Relaxed point defects in Hf5ZrC4 (C2/m)

Each is one defect in a periodic cell, named by the atoms that it adds and removes. Nearby atoms may have rearranged, and its site needn't be the most stable one. Unless it was free, the lattice is the bulk crystal's, which may come from another functional.

One interstitial Ne atom (C32Hf40NeZr8, net moment 0.6 μB), relaxed in r2SCAN with the lattice free:
81
Lattice="1.6417 -6.6146 -6.4325 -1.6417 -6.6146 6.4325 -14.2431 0 0.0227" pbc="T T T"
Ne -10.689 -6.615 -5.786
Hf -7.994 -6.615 -5.232
C -5.882 -6.615 -4.829
Hf -10.869 -8.351 -4.052
Hf -3.707 -6.615 -4.131
Hf -10.869 -4.878 -4.052
C -8.592 -8.248 -3.788
C -1.472 -6.615 -3.76
C -8.592 -4.982 -3.788
Zr 0.788 -9.921 -3.202
Zr -6.298 -8.276 -3.177
Zr 0.796 -6.615 -3.201
Zr -6.298 -4.953 -3.177
Zr 0.788 -3.308 -3.202
C -11.161 -9.922 -2.603
C -4.036 -8.27 -2.596
C -11.163 -6.615 -2.614
C -4.036 -4.959 -2.596
C -11.161 -3.307 -2.603
Hf -8.896 -9.929 -2.219
Hf -1.787 -8.27 -2.231
Hf -8.903 -6.615 -2.24
Hf -1.787 -4.959 -2.231
Hf -8.896 -3.3 -2.219
C -13.802 -11.592 -1.498
C -6.694 -9.924 -1.53
C -13.82 -8.27 -1.512
C -6.701 -6.615 -1.526
C -13.82 -4.96 -1.512
C -6.694 -3.305 -1.53
C -13.802 -1.637 -1.498
Hf -11.568 -11.512 -1.206
Hf -11.568 -1.717 -1.206
Hf -4.482 -9.924 -1.137
Hf -11.609 -8.259 -1.103
Hf -4.486 -6.615 -1.125
Hf -11.609 -4.971 -1.103
Hf -4.482 -3.305 -1.137
Hf -7.093 -11.569 0.028
Hf -0.022 -9.94 0.012
Hf -7.135 -8.267 0.026
Hf -0.026 -6.615 0.014
Hf -7.135 -4.962 0.026
Hf -0.022 -3.289 0.012
Hf -7.093 -1.66 0.028
Hf -2.693 -11.566 1.191
Hf -9.792 -9.939 1.19
Hf -2.663 -8.265 1.179
Hf -9.788 -6.615 1.203
Hf -2.663 -4.964 1.179
Hf -9.792 -3.29 1.19
Hf -2.693 -1.663 1.191
C -0.449 -11.587 1.572
C -7.571 -9.918 1.582
C -0.457 -8.268 1.568
C -7.578 -6.615 1.583
C -0.457 -4.962 1.568
C -7.571 -3.312 1.582
C -0.449 -1.642 1.572
Hf -5.364 -9.919 2.281
Hf -12.474 -8.263 2.268
Hf -5.366 -6.615 2.272
Hf -12.474 -4.967 2.268
Hf -5.364 -3.31 2.281
C -3.114 -6.615 2.634
C -3.114 -9.919 2.653
C -10.226 -8.269 2.666
C -10.226 -4.96 2.666
C -3.114 -3.31 2.653
Zr -7.957 -8.269 3.243
Zr -0.843 -6.615 3.235
Zr -7.957 -4.96 3.243
C -5.683 -8.266 3.814
C -12.81 -6.615 3.819
C -5.683 -4.963 3.814
Hf -3.445 -8.278 4.177
Hf -10.561 -6.615 4.227
Hf -3.445 -4.951 4.177
C -8.324 -6.615 4.913
Hf -6.098 -6.615 5.291
Hf -2.021 -6.615 6.355
